Relaxed structures from a DFT study of HF adsorbed on bare ZrN(100)

They can include metastable forms and reference structures, such as a clean host or a free molecule. Learned potentials proposed many of the starting structures, and made any amorphous part.

A slab (FHN52Zr52), relaxed in r2SCAN+rVV10 with the first 52 atoms held:
106
Lattice="11.6696 0 0 0 11.6696 0 0 0 24" pbc="T T F"
N 0 0 5
Zr 2.244 0.449 5
N 4.488 0.898 5
Zr 6.732 1.347 5
N 8.977 1.795 5
Zr 11.221 2.244 5
N 1.795 2.693 5
Zr 4.04 3.142 5
N 6.284 3.591 5
Zr 8.528 4.04 5
N 10.772 4.488 5
Zr 1.347 4.937 5
N 3.591 5.386 5
Zr 5.835 5.835 5
N 8.079 6.284 5
Zr 10.323 6.732 5
N 0.898 7.181 5
Zr 3.142 7.63 5
N 5.386 8.079 5
Zr 7.63 8.528 5
N 9.874 8.977 5
Zr 0.449 9.425 5
N 2.693 9.874 5
Zr 4.937 10.323 5
N 7.181 10.772 5
Zr 9.425 11.221 5
Zr 0 0 7.289
N 2.244 0.449 7.289
Zr 4.488 0.898 7.289
N 6.732 1.347 7.289
Zr 8.977 1.795 7.289
N 11.221 2.244 7.289
Zr 1.795 2.693 7.289
N 4.04 3.142 7.289
Zr 6.284 3.591 7.289
N 8.528 4.04 7.289
Zr 10.772 4.488 7.289
N 1.347 4.937 7.289
Zr 3.591 5.386 7.289
N 5.835 5.835 7.289
Zr 8.079 6.284 7.289
N 10.323 6.732 7.289
Zr 0.898 7.181 7.289
N 3.142 7.63 7.289
Zr 5.386 8.079 7.289
N 7.63 8.528 7.289
Zr 9.874 8.977 7.289
N 0.449 9.425 7.289
Zr 2.693 9.874 7.289
N 4.937 10.323 7.289
Zr 7.181 10.772 7.289
N 9.425 11.221 7.289
Zr 2.251 0.449 9.574
N 4.487 0.897 9.602
Zr 6.723 1.346 9.574
N 8.975 1.792 9.598
Zr 11.222 2.252 9.584
N 1.794 2.704 9.606
Zr 4.039 3.134 9.575
N 6.284 3.59 9.6
Zr 8.527 4.044 9.581
N 10.773 4.491 9.604
Zr 1.341 4.956 9.576
N 3.591 5.388 9.607
Zr 5.841 5.832 9.586
N 8.087 6.287 9.602
Zr 10.338 6.735 9.59
Zr 3.123 7.631 9.571
N 5.376 8.078 9.603
Zr 7.634 8.528 9.583
N 9.88 8.975 9.605
Zr 0.453 9.404 9.576
N 2.689 9.872 9.607
Zr 4.935 10.329 9.575
N 7.178 10.771 9.598
Zr 9.421 11.213 9.583
N -0.001 11.663 9.605
N 0.901 7.179 9.665
Zr 0.004 0.023 11.767
Zr 4.487 0.9 11.772
Zr 8.969 1.777 11.768
Zr 1.805 2.684 11.766
Zr 6.285 3.58 11.768
Zr 10.777 4.391 11.764
Zr 3.616 5.368 11.772
Zr 7.98 6.269 11.764
Zr 5.377 8.086 11.767
Zr 9.849 9.069 11.764
Zr 2.696 9.901 11.769
Zr 7.165 10.769 11.767
N 2.252 0.448 11.918
N 6.724 1.345 11.912
N 11.224 2.239 11.934
N 4.04 3.133 11.912
N 8.522 4.034 11.915
N 1.351 4.927 11.868
N 5.821 5.828 11.937
N 3.147 7.635 11.903
N 7.625 8.53 11.922
N 0.449 9.436 11.869
N 4.936 10.332 11.914
N 9.421 11.227 11.928
N 10.279 6.722 11.998
Zr 1.014 7.199 11.987
H 10.494 6.766 13.005
F 0.646 7.129 13.955

A slab (FHN52Zr52), relaxed in r2SCAN+rVV10 with the first 52 atoms held:
106
Lattice="11.6696 0 0 0 11.6696 0 0 0 24" pbc="T T F"
N 0 0 5
Zr 2.244 0.449 5
N 4.488 0.898 5
Zr 6.732 1.347 5
N 8.977 1.795 5
Zr 11.221 2.244 5
N 1.795 2.693 5
Zr 4.04 3.142 5
N 6.284 3.591 5
Zr 8.528 4.04 5
N 10.772 4.488 5
Zr 1.347 4.937 5
N 3.591 5.386 5
Zr 5.835 5.835 5
N 8.079 6.284 5
Zr 10.323 6.732 5
N 0.898 7.181 5
Zr 3.142 7.63 5
N 5.386 8.079 5
Zr 7.63 8.528 5
N 9.874 8.977 5
Zr 0.449 9.425 5
N 2.693 9.874 5
Zr 4.937 10.323 5
N 7.181 10.772 5
Zr 9.425 11.221 5
Zr 0 0 7.289
N 2.244 0.449 7.289
Zr 4.488 0.898 7.289
N 6.732 1.347 7.289
Zr 8.977 1.795 7.289
N 11.221 2.244 7.289
Zr 1.795 2.693 7.289
N 4.04 3.142 7.289
Zr 6.284 3.591 7.289
N 8.528 4.04 7.289
Zr 10.772 4.488 7.289
N 1.347 4.937 7.289
Zr 3.591 5.386 7.289
N 5.835 5.835 7.289
Zr 8.079 6.284 7.289
N 10.323 6.732 7.289
Zr 0.898 7.181 7.289
N 3.142 7.63 7.289
Zr 5.386 8.079 7.289
N 7.63 8.528 7.289
Zr 9.874 8.977 7.289
N 0.449 9.425 7.289
Zr 2.693 9.874 7.289
N 4.937 10.323 7.289
Zr 7.181 10.772 7.289
N 9.425 11.221 7.289
Zr 2.242 0.455 9.575
N 4.485 0.897 9.598
Zr 6.728 1.339 9.583
N 8.976 1.789 9.605
Zr 11.227 2.244 9.575
N 1.794 2.692 9.602
Zr 4.03 3.141 9.574
N 6.282 3.587 9.598
Zr 8.529 4.047 9.584
N 10.771 4.499 9.606
Zr 1.346 4.929 9.575
N 3.59 5.385 9.6
Zr 5.834 5.839 9.581
N 8.08 6.287 9.604
Zr 10.318 6.751 9.575
N 0.898 7.184 9.608
Zr 3.148 7.627 9.586
N 5.394 8.082 9.602
Zr 7.644 8.53 9.59
Zr 0.43 9.426 9.571
N 2.683 9.873 9.603
Zr 4.941 10.323 9.583
N 7.187 10.77 9.605
Zr 9.429 11.199 9.577
N 11.665 11.667 9.607
N 9.877 8.974 9.665
Zr 0.003 0.026 11.769
Zr 4.472 0.895 11.767
Zr 8.98 1.818 11.767
Zr 1.794 2.696 11.772
Zr 6.276 3.573 11.768
Zr 10.782 4.479 11.766
Zr 3.592 5.375 11.768
Zr 8.084 6.186 11.764
Zr 0.923 7.163 11.772
Zr 5.287 8.065 11.764
Zr 2.684 9.881 11.767
Zr 7.156 10.864 11.764
N 2.243 0.458 11.914
N 6.728 1.353 11.928
N 11.228 2.244 11.918
N 4.031 3.14 11.912
N 8.531 4.034 11.934
N 1.346 4.928 11.912
N 5.829 5.83 11.915
N 10.328 6.722 11.868
N 3.128 7.623 11.937
N 0.453 9.43 11.903
N 4.932 10.325 11.922
N 9.426 11.231 11.869
N 7.586 8.517 11.997
Zr 9.99 8.994 11.986
H 7.803 8.563 13.004
F 9.619 8.923 13.954

A slab (FHN52Zr52), relaxed in r2SCAN+rVV10 with the first 52 atoms held:
106
Lattice="11.6696 0 0 0 11.6696 0 0 0 24" pbc="T T F"
N 0 0 5
Zr 2.244 0.449 5
N 4.488 0.898 5
Zr 6.732 1.347 5
N 8.977 1.795 5
Zr 11.221 2.244 5
N 1.795 2.693 5
Zr 4.04 3.142 5
N 6.284 3.591 5
Zr 8.528 4.04 5
N 10.772 4.488 5
Zr 1.347 4.937 5
N 3.591 5.386 5
Zr 5.835 5.835 5
N 8.079 6.284 5
Zr 10.323 6.732 5
N 0.898 7.181 5
Zr 3.142 7.63 5
N 5.386 8.079 5
Zr 7.63 8.528 5
N 9.874 8.977 5
Zr 0.449 9.425 5
N 2.693 9.874 5
Zr 4.937 10.323 5
N 7.181 10.772 5
Zr 9.425 11.221 5
Zr 0 0 7.289
N 2.244 0.449 7.289
Zr 4.488 0.898 7.289
N 6.732 1.347 7.289
Zr 8.977 1.795 7.289
N 11.221 2.244 7.289
Zr 1.795 2.693 7.289
N 4.04 3.142 7.289
Zr 6.284 3.591 7.289
N 8.528 4.04 7.289
Zr 10.772 4.488 7.289
N 1.347 4.937 7.289
Zr 3.591 5.386 7.289
N 5.835 5.835 7.289
Zr 8.079 6.284 7.289
N 10.323 6.732 7.289
Zr 0.898 7.181 7.289
N 3.142 7.63 7.289
Zr 5.386 8.079 7.289
N 7.63 8.528 7.289
Zr 9.874 8.977 7.289
N 0.449 9.425 7.289
Zr 2.693 9.874 7.289
N 4.937 10.323 7.289
Zr 7.181 10.772 7.289
N 9.425 11.221 7.289
N 11.667 0 9.607
Zr 2.252 0.448 9.575
N 4.489 0.896 9.602
Zr 6.726 1.344 9.575
N 8.978 1.785 9.602
Zr 11.224 2.25 9.586
N 1.796 2.693 9.6
Zr 4.04 3.133 9.574
N 6.285 3.588 9.598
Zr 8.528 4.043 9.583
N 10.768 4.497 9.603
Zr 1.342 4.936 9.581
N 3.595 5.385 9.598
Zr 5.843 5.83 9.583
N 8.081 6.29 9.605
Zr 10.321 6.747 9.587
N 0.895 7.182 9.604
Zr 3.134 7.631 9.584
N 5.393 8.078 9.605
Zr 7.652 8.532 9.577
Zr 0.43 9.42 9.575
N 2.682 9.873 9.606
Zr 4.937 10.33 9.574
N 7.183 10.768 9.607
Zr 9.424 11.203 9.571
N 9.877 8.98 9.666
Zr 0.018 0.025 11.771
Zr 4.486 0.897 11.772
Zr 8.969 1.787 11.766
Zr 1.806 2.694 11.769
Zr 6.286 3.574 11.767
Zr 10.787 4.389 11.765
Zr 3.609 5.378 11.768
Zr 7.986 6.258 11.764
Zr 0.996 7.186 11.763
Zr 5.363 8.082 11.767
Zr 2.703 9.884 11.766
Zr 7.155 10.775 11.769
N 2.253 0.449 11.912
N 6.723 1.345 11.915
N 11.228 2.23 11.938
N 4.041 3.134 11.912
N 8.526 4.035 11.921
N 1.351 4.931 11.914
N 5.829 5.83 11.928
N 3.147 7.634 11.934
N 7.62 8.528 11.869
N 0.46 9.43 11.868
N 4.938 10.331 11.918
N 9.42 11.225 11.904
N 10.334 6.686 11.993
Zr 9.857 9.093 11.986
H 10.289 6.906 12.999
F 9.931 8.709 13.953

A slab (FHN52Zr52), relaxed in r2SCAN+rVV10 with the first 52 atoms held:
106
Lattice="11.6696 0 0 0 11.6696 0 0 0 24" pbc="T T F"
N 0 0 5
Zr 2.244 0.449 5
N 4.488 0.898 5
Zr 6.732 1.347 5
N 8.977 1.795 5
Zr 11.221 2.244 5
N 1.795 2.693 5
Zr 4.04 3.142 5
N 6.284 3.591 5
Zr 8.528 4.04 5
N 10.772 4.488 5
Zr 1.347 4.937 5
N 3.591 5.386 5
Zr 5.835 5.835 5
N 8.079 6.284 5
Zr 10.323 6.732 5
N 0.898 7.181 5
Zr 3.142 7.63 5
N 5.386 8.079 5
Zr 7.63 8.528 5
N 9.874 8.977 5
Zr 0.449 9.425 5
N 2.693 9.874 5
Zr 4.937 10.323 5
N 7.181 10.772 5
Zr 9.425 11.221 5
Zr 0 0 7.289
N 2.244 0.449 7.289
Zr 4.488 0.898 7.289
N 6.732 1.347 7.289
Zr 8.977 1.795 7.289
N 11.221 2.244 7.289
Zr 1.795 2.693 7.289
N 4.04 3.142 7.289
Zr 6.284 3.591 7.289
N 8.528 4.04 7.289
Zr 10.772 4.488 7.289
N 1.347 4.937 7.289
Zr 3.591 5.386 7.289
N 5.835 5.835 7.289
Zr 8.079 6.284 7.289
N 10.323 6.732 7.289
Zr 0.898 7.181 7.289
N 3.142 7.63 7.289
Zr 5.386 8.079 7.289
N 7.63 8.528 7.289
Zr 9.874 8.977 7.289
N 0.449 9.425 7.289
Zr 2.693 9.874 7.289
N 4.937 10.323 7.289
Zr 7.181 10.772 7.289
N 9.425 11.221 7.289
Zr 2.223 0.445 9.577
N 4.482 0.899 9.605
Zr 6.74 1.346 9.584
N 8.979 1.794 9.604
Zr 11.223 2.229 9.59
N 1.793 2.687 9.605
Zr 4.032 3.147 9.583
N 6.28 3.592 9.598
Zr 8.532 4.04 9.581
N 10.776 4.48 9.602
Zr 1.347 4.934 9.583
N 3.59 5.389 9.598
Zr 5.834 5.844 9.574
N 8.078 6.284 9.6
Zr 10.32 6.727 9.586
N 0.897 7.192 9.603
Zr 3.148 7.632 9.575
N 5.386 8.081 9.602
Zr 7.622 8.529 9.575
N 9.877 8.977 9.607
Zr 0.45 9.444 9.571
N 2.691 9.879 9.607
Zr 4.937 10.317 9.575
N 7.192 10.774 9.606
Zr 9.444 11.226 9.576
N 11.667 11.667 9.665
Zr 4.511 0.895 11.767
Zr 8.879 1.79 11.763
Zr 1.887 2.718 11.764
Zr 6.266 3.599 11.768
Zr 10.757 4.588 11.765
Zr 3.588 5.402 11.767
Zr 8.068 6.283 11.768
Zr 0.905 7.19 11.766
Zr 5.388 8.08 11.772
Zr 9.856 8.952 11.771
Zr 2.72 9.871 11.769
Zr 7.171 10.762 11.766
N 2.255 0.449 11.869
N 6.727 1.343 11.934
N 4.046 3.146 11.928
N 8.523 4.046 11.915
N 1.349 4.942 11.922
N 5.833 5.843 11.912
N 10.316 6.746 11.937
N 3.151 7.632 11.914
N 7.621 8.528 11.912
N 0.454 9.421 11.903
N 4.936 10.316 11.918
N 9.415 11.216 11.868
N 11.211 2.289 11.997
Zr 0.018 11.555 11.985
H 11.253 2.068 13.004
F 11.617 0.259 13.953

A slab (FHN52Zr52), relaxed in r2SCAN+rVV10 with the first 52 atoms held:
106
Lattice="11.6696 0 0 0 11.6696 0 0 0 24" pbc="T T F"
N 0 0 5
Zr 2.244 0.449 5
N 4.488 0.898 5
Zr 6.732 1.347 5
N 8.977 1.795 5
Zr 11.221 2.244 5
N 1.795 2.693 5
Zr 4.04 3.142 5
N 6.284 3.591 5
Zr 8.528 4.04 5
N 10.772 4.488 5
Zr 1.347 4.937 5
N 3.591 5.386 5
Zr 5.835 5.835 5
N 8.079 6.284 5
Zr 10.323 6.732 5
N 0.898 7.181 5
Zr 3.142 7.63 5
N 5.386 8.079 5
Zr 7.63 8.528 5
N 9.874 8.977 5
Zr 0.449 9.425 5
N 2.693 9.874 5
Zr 4.937 10.323 5
N 7.181 10.772 5
Zr 9.425 11.221 5
Zr 0 0 7.289
N 2.244 0.449 7.289
Zr 4.488 0.898 7.289
N 6.732 1.347 7.289
Zr 8.977 1.795 7.289
N 11.221 2.244 7.289
Zr 1.795 2.693 7.289
N 4.04 3.142 7.289
Zr 6.284 3.591 7.289
N 8.528 4.04 7.289
Zr 10.772 4.488 7.289
N 1.347 4.937 7.289
Zr 3.591 5.386 7.289
N 5.835 5.835 7.289
Zr 8.079 6.284 7.289
N 10.323 6.732 7.289
Zr 0.898 7.181 7.289
N 3.142 7.63 7.289
Zr 5.386 8.079 7.289
N 7.63 8.528 7.289
Zr 9.874 8.977 7.289
N 0.449 9.425 7.289
Zr 2.693 9.874 7.289
N 4.937 10.323 7.289
Zr 7.181 10.772 7.289
N 9.425 11.221 7.289
Zr 2.225 0.45 9.571
N 4.478 0.897 9.603
Zr 6.736 1.347 9.583
N 8.983 1.793 9.605
Zr 11.225 2.223 9.577
N 1.791 2.691 9.607
Zr 4.037 3.148 9.575
N 6.281 3.59 9.598
Zr 8.523 4.032 9.583
N 10.771 4.482 9.605
Zr 1.353 4.937 9.574
N 3.589 5.386 9.602
Zr 5.826 5.834 9.574
N 8.078 6.28 9.598
Zr 10.324 6.74 9.584
N 0.896 7.192 9.606
Zr 3.141 7.622 9.575
N 5.386 8.078 9.6
Zr 7.629 8.532 9.581
N 9.876 8.979 9.604
Zr 0.443 9.444 9.575
N 2.693 9.877 9.608
Zr 4.943 10.32 9.586
N 7.189 10.776 9.602
Zr 9.44 11.223 9.59
N 0.003 11.667 9.665
Zr 4.479 0.905 11.767
Zr 8.951 1.887 11.764
Zr 1.798 2.719 11.769
Zr 6.268 3.588 11.767
Zr 10.775 4.511 11.767
Zr 3.59 5.388 11.772
Zr 8.071 6.266 11.768
Zr 0.907 7.172 11.767
Zr 5.387 8.068 11.768
Zr 9.879 8.88 11.764
Zr 2.718 9.856 11.772
Zr 7.083 10.758 11.764
N 2.249 0.454 11.903
N 6.728 1.349 11.922
N 11.221 2.255 11.869
N 4.038 3.151 11.914
N 8.524 4.046 11.928
N 1.354 4.936 11.918
N 5.827 5.833 11.912
N 10.326 6.728 11.934
N 3.142 7.621 11.912
N 7.624 8.523 11.915
N 0.454 9.415 11.868
N 4.923 10.316 11.937
Zr 0.116 0.018 11.986
N 9.381 11.21 11.998
H 9.599 11.255 13.005
F 11.416 11.616 13.954

A slab (FHN52Zr52), relaxed in r2SCAN+rVV10 with the first 52 atoms held:
106
Lattice="11.6696 0 0 0 11.6696 0 0 0 24" pbc="T T F"
N 0 0 5
Zr 2.244 0.449 5
N 4.488 0.898 5
Zr 6.732 1.347 5
N 8.977 1.795 5
Zr 11.221 2.244 5
N 1.795 2.693 5
Zr 4.04 3.142 5
N 6.284 3.591 5
Zr 8.528 4.04 5
N 10.772 4.488 5
Zr 1.347 4.937 5
N 3.591 5.386 5
Zr 5.835 5.835 5
N 8.079 6.284 5
Zr 10.323 6.732 5
N 0.898 7.181 5
Zr 3.142 7.63 5
N 5.386 8.079 5
Zr 7.63 8.528 5
N 9.874 8.977 5
Zr 0.449 9.425 5
N 2.693 9.874 5
Zr 4.937 10.323 5
N 7.181 10.772 5
Zr 9.425 11.221 5
Zr 0 0 7.289
N 2.244 0.449 7.289
Zr 4.488 0.898 7.289
N 6.732 1.347 7.289
Zr 8.977 1.795 7.289
N 11.221 2.244 7.289
Zr 1.795 2.693 7.289
N 4.04 3.142 7.289
Zr 6.284 3.591 7.289
N 8.528 4.04 7.289
Zr 10.772 4.488 7.289
N 1.347 4.937 7.289
Zr 3.591 5.386 7.289
N 5.835 5.835 7.289
Zr 8.079 6.284 7.289
N 10.323 6.732 7.289
Zr 0.898 7.181 7.289
N 3.142 7.63 7.289
Zr 5.386 8.079 7.289
N 7.63 8.528 7.289
Zr 9.874 8.977 7.289
N 0.449 9.425 7.289
Zr 2.693 9.874 7.289
N 4.937 10.323 7.289
Zr 7.181 10.772 7.289
N 9.425 11.221 7.289
Zr 2.226 0.444 9.575
N 4.478 0.896 9.606
Zr 6.733 1.353 9.574
N 8.979 1.791 9.607
Zr 11.22 2.226 9.571
N 1.793 2.693 9.608
Zr 4.048 3.141 9.575
N 6.284 3.589 9.602
Zr 8.522 4.037 9.575
N 10.773 4.478 9.603
Zr 1.349 4.943 9.586
N 3.591 5.386 9.6
Zr 5.836 5.826 9.574
N 8.08 6.281 9.598
Zr 10.323 6.736 9.583
N 0.894 7.189 9.601
Zr 3.137 7.629 9.581
N 5.39 8.078 9.598
Zr 7.638 8.523 9.583
N 9.876 8.983 9.605
Zr 0.446 9.44 9.59
N 2.69 9.876 9.604
Zr 4.929 10.324 9.584
N 7.188 10.771 9.605
Zr 9.447 11.225 9.577
N 0.003 0.003 9.666
Zr 4.498 0.907 11.766
Zr 8.95 1.798 11.769
Zr 1.813 2.718 11.772
Zr 6.281 3.59 11.772
Zr 10.765 4.479 11.767
Zr 3.602 5.387 11.768
Zr 8.082 6.268 11.767
Zr 0.912 7.083 11.764
Zr 5.404 8.071 11.768
Zr 9.782 8.952 11.764
Zr 2.79 9.88 11.764
Zr 7.159 10.775 11.767
N 2.254 0.454 11.868
N 6.733 1.354 11.918
N 11.216 2.248 11.903
N 4.049 3.142 11.912
N 8.519 4.038 11.914
N 1.354 4.924 11.937
N 5.837 5.827 11.912
N 10.321 6.727 11.922
N 3.147 7.624 11.915
N 7.624 8.524 11.928
N 4.942 10.327 11.934
N 9.415 11.221 11.869
Zr 11.652 0.115 11.986
N 0.46 9.381 11.997
H 0.414 9.599 13.004
F 0.054 11.413 13.954

A slab (FHN52Zr52), relaxed in rev-vdW-DF2 with the first 52 atoms held:
106
Lattice="11.6754 0 0 0 11.6754 0 0 0 24.012" pbc="T T F"
N 0 0 5.003
Zr 2.245 0.449 5.003
N 4.49 0.898 5.003
Zr 6.735 1.348 5.003
N 8.982 1.796 5.003
Zr 11.227 2.245 5.003
N 1.796 2.694 5.003
Zr 4.042 3.144 5.003
N 6.287 3.593 5.003
Zr 8.532 4.042 5.003
N 10.777 4.49 5.003
Zr 1.348 4.939 5.003
N 3.593 5.389 5.003
Zr 5.838 5.838 5.003
N 8.083 6.287 5.003
Zr 10.328 6.735 5.003
N 0.898 7.185 5.003
Zr 3.144 7.634 5.003
N 5.389 8.083 5.003
Zr 7.634 8.532 5.003
N 9.879 8.982 5.003
Zr 0.449 9.43 5.003
N 2.694 9.879 5.003
Zr 4.939 10.328 5.003
N 7.185 10.777 5.003
Zr 9.43 11.227 5.003
Zr 0 0 7.293
N 2.245 0.449 7.293
Zr 4.49 0.898 7.293
N 6.735 1.348 7.293
Zr 8.982 1.796 7.293
N 11.227 2.245 7.293
Zr 1.796 2.694 7.293
N 4.042 3.144 7.293
Zr 6.287 3.593 7.293
N 8.532 4.042 7.293
Zr 10.777 4.49 7.293
N 1.348 4.939 7.293
Zr 3.593 5.389 7.293
N 5.838 5.838 7.293
Zr 8.083 6.287 7.293
N 10.328 6.735 7.293
Zr 0.898 7.185 7.293
N 3.144 7.634 7.293
Zr 5.389 8.083 7.293
N 7.634 8.532 7.293
Zr 9.879 8.982 7.293
N 0.449 9.43 7.293
Zr 2.694 9.879 7.293
N 4.939 10.328 7.293
Zr 7.185 10.777 7.293
N 9.43 11.227 7.293
Zr 2.226 0.445 9.578
N 4.485 0.895 9.628
Zr 6.744 1.319 9.583
N 8.981 1.791 9.627
Zr 11.23 2.219 9.581
N 1.794 2.689 9.617
Zr 4.044 3.143 9.585
N 6.29 3.583 9.615
Zr 8.533 4.037 9.584
N 10.777 4.48 9.618
Zr 1.347 4.937 9.583
N 3.593 5.389 9.61
Zr 5.837 5.842 9.583
N 8.082 6.296 9.615
Zr 10.326 6.739 9.584
N 0.895 7.196 9.618
Zr 3.143 7.635 9.586
N 5.39 8.088 9.619
Zr 7.628 8.561 9.585
N 9.878 8.985 9.627
Zr 0.439 9.454 9.579
N 2.699 9.883 9.623
Zr 4.964 10.334 9.582
N 7.193 10.779 9.615
Zr 9.427 11.225 9.589
N 11.67 11.674 9.66
Zr 4.5 0.899 11.787
Zr 8.975 1.796 11.791
Zr 1.799 2.698 11.779
Zr 6.286 3.596 11.776
Zr 10.774 4.498 11.777
Zr 3.594 5.39 11.779
Zr 8.083 6.281 11.776
Zr 0.899 7.179 11.777
Zr 5.391 8.085 11.788
Zr 9.874 8.977 11.791
Zr 2.695 9.876 11.777
N 2.254 0.45 11.87
N 6.734 1.355 11.886
N 11.225 2.251 11.873
N 4.043 3.144 11.915
N 8.532 4.038 11.916
N 1.347 4.937 11.917
N 5.838 5.842 11.916
N 10.327 6.738 11.917
N 3.142 7.635 11.915
N 7.635 8.524 11.884
N 0.448 9.424 11.875
N 4.931 10.327 11.882
N 9.432 11.226 11.856
Zr 7.175 10.776 12.004
Zr 0.003 -0.001 12.062
H 7.153 10.771 13.945
F 0.031 0.007 14.027

A slab (FHN52Zr52), relaxed in vdW-DF2 with the first 52 atoms held:
106
Lattice="11.9497 0 0 0 11.9497 0 0 0 24.576" pbc="T T F"
N 0 0 5.12
Zr 2.298 0.46 5.12
N 4.596 0.92 5.12
Zr 6.894 1.379 5.12
N 9.192 1.838 5.12
Zr 11.49 2.298 5.12
N 1.838 2.758 5.12
Zr 4.137 3.217 5.12
N 6.435 3.677 5.12
Zr 8.733 4.137 5.12
N 11.03 4.596 5.12
Zr 1.379 5.056 5.12
N 3.677 5.515 5.12
Zr 5.975 5.975 5.12
N 8.273 6.435 5.12
Zr 10.571 6.894 5.12
N 0.92 7.353 5.12
Zr 3.217 7.813 5.12
N 5.515 8.273 5.12
Zr 7.813 8.733 5.12
N 10.111 9.192 5.12
Zr 0.46 9.651 5.12
N 2.758 10.111 5.12
Zr 5.056 10.571 5.12
N 7.353 11.03 5.12
Zr 9.651 11.49 5.12
Zr 0 0 7.464
N 2.298 0.46 7.464
Zr 4.596 0.92 7.464
N 6.894 1.379 7.464
Zr 9.192 1.838 7.464
N 11.49 2.298 7.464
Zr 1.838 2.758 7.464
N 4.137 3.217 7.464
Zr 6.435 3.677 7.464
N 8.733 4.137 7.464
Zr 11.03 4.596 7.464
N 1.379 5.056 7.464
Zr 3.677 5.515 7.464
N 5.975 5.975 7.464
Zr 8.273 6.435 7.464
N 10.571 6.894 7.464
Zr 0.92 7.353 7.464
N 3.217 7.813 7.464
Zr 5.515 8.273 7.464
N 7.813 8.733 7.464
Zr 10.111 9.192 7.464
N 0.46 9.651 7.464
Zr 2.758 10.111 7.464
N 5.056 10.571 7.464
Zr 7.353 11.03 7.464
N 9.651 11.49 7.464
Zr 2.273 0.454 9.809
Zr 6.904 1.342 9.813
Zr 11.494 2.264 9.811
Zr 4.138 3.217 9.815
Zr 8.733 4.132 9.814
Zr 1.379 5.053 9.813
Zr 5.975 5.979 9.812
Zr 10.57 6.897 9.814
Zr 3.218 7.813 9.815
Zr 7.808 8.77 9.816
Zr 0.449 9.683 9.809
Zr 5.089 10.578 9.813
N 7.364 11.032 9.842
Zr 9.647 11.489 9.824
N 4.588 0.915 9.873
N 9.191 1.833 9.869
N 1.835 2.752 9.86
N 6.438 3.663 9.86
N 11.03 4.582 9.863
N 3.678 5.515 9.852
N 8.272 6.447 9.86
N 0.917 7.369 9.864
N 5.519 8.278 9.86
N 10.112 9.196 9.869
N 2.765 10.116 9.869
N 11.942 11.947 9.894
N 2.297 0.46 12.139
Zr 4.605 0.923 12.073
Zr 9.184 1.844 12.076
N 11.488 2.295 12.14
Zr 1.839 2.764 12.068
Zr 6.43 3.683 12.067
Zr 11.026 4.609 12.068
Zr 3.679 5.516 12.07
Zr 8.276 6.42 12.067
Zr 0.926 7.345 12.068
Zr 5.521 8.268 12.074
Zr 10.113 9.181 12.076
N 0.464 9.654 12.143
Zr 2.76 10.106 12.065
N 9.653 11.488 12.126
N 6.893 1.374 12.158
N 4.135 3.215 12.185
N 8.732 4.131 12.188
N 1.379 5.053 12.188
N 5.977 5.976 12.187
N 10.573 6.895 12.189
N 3.22 7.815 12.185
N 7.818 8.732 12.154
N 5.062 10.57 12.155
Zr 7.345 11.027 12.35
Zr 0.007 11.948 12.384
H 7.335 11.024 14.278
F 0.022 0.004 14.375

A slab (FHN52Zr52), relaxed in RPBE with the first 52 atoms held:
106
Lattice="11.7758 0 0 0 11.7758 0 0 0 24.2184" pbc="T T F"
N 0 0 5.045
Zr 2.264 0.453 5.045
N 4.529 0.906 5.045
Zr 6.793 1.359 5.045
N 9.059 1.811 5.045
Zr 11.323 2.264 5.045
N 1.811 2.717 5.045
Zr 4.077 3.171 5.045
N 6.341 3.624 5.045
Zr 8.606 4.077 5.045
N 10.87 4.529 5.045
Zr 1.359 4.982 5.045
N 3.624 5.435 5.045
Zr 5.888 5.888 5.045
N 8.152 6.341 5.045
Zr 10.417 6.793 5.045
N 0.906 7.246 5.045
Zr 3.171 7.699 5.045
N 5.435 8.152 5.045
Zr 7.699 8.606 5.045
N 9.964 9.059 5.045
Zr 0.453 9.511 5.045
N 2.717 9.964 5.045
Zr 4.982 10.417 5.045
N 7.246 10.87 5.045
Zr 9.511 11.323 5.045
Zr 0 0 7.355
N 2.264 0.453 7.355
Zr 4.529 0.906 7.355
N 6.793 1.359 7.355
Zr 9.059 1.811 7.355
N 11.323 2.264 7.355
Zr 1.811 2.717 7.355
N 4.077 3.171 7.355
Zr 6.341 3.624 7.355
N 8.606 4.077 7.355
Zr 10.87 4.529 7.355
N 1.359 4.982 7.355
Zr 3.624 5.435 7.355
N 5.888 5.888 7.355
Zr 8.152 6.341 7.355
N 10.417 6.793 7.355
Zr 0.906 7.246 7.355
N 3.171 7.699 7.355
Zr 5.435 8.152 7.355
N 7.699 8.606 7.355
Zr 9.964 9.059 7.355
N 0.453 9.511 7.355
Zr 2.717 9.964 7.355
N 4.982 10.417 7.355
Zr 7.246 10.87 7.355
N 9.511 11.323 7.355
Zr 2.243 0.448 9.665
N 4.524 0.902 9.708
Zr 6.803 1.328 9.67
N 9.059 1.805 9.708
Zr 11.327 2.235 9.668
N 1.809 2.711 9.697
Zr 4.079 3.17 9.671
N 6.344 3.613 9.694
Zr 8.607 4.072 9.67
N 10.87 4.518 9.696
Zr 1.359 4.979 9.67
N 3.624 5.435 9.688
Zr 5.888 5.893 9.668
N 8.151 6.351 9.694
Zr 10.415 6.797 9.67
N 0.903 7.259 9.697
Zr 3.17 7.7 9.672
N 5.437 8.158 9.699
Zr 7.693 8.638 9.672
N 9.963 9.064 9.709
Zr 0.442 9.538 9.666
N 2.722 9.969 9.704
Zr 5.009 10.423 9.669
N 7.255 10.872 9.695
Zr 9.508 11.322 9.679
N 11.77 11.774 9.742
Zr 4.538 0.91 11.878
Zr 9.051 1.817 11.884
Zr 1.815 2.724 11.871
Zr 6.339 3.628 11.867
Zr 10.866 4.539 11.867
Zr 3.625 5.437 11.869
Zr 8.153 6.333 11.867
Zr 0.908 7.239 11.867
Zr 5.437 8.151 11.879
Zr 9.961 9.05 11.884
Zr 2.719 9.959 11.869
N 2.274 0.455 11.98
N 6.792 1.368 11.999
N 11.322 2.27 11.984
N 4.078 3.171 12.028
N 8.606 4.074 12.03
N 1.359 4.979 12.032
N 5.888 5.892 12.03
N 10.416 6.795 12.031
N 3.169 7.7 12.028
N 7.701 8.596 11.996
N 0.453 9.505 11.987
N 4.973 10.415 11.994
N 9.514 11.323 11.966
Zr 7.234 10.868 12.118
Zr 0.005 -0.001 12.178
H 7.212 10.863 14.06
F 0.035 0.008 14.157
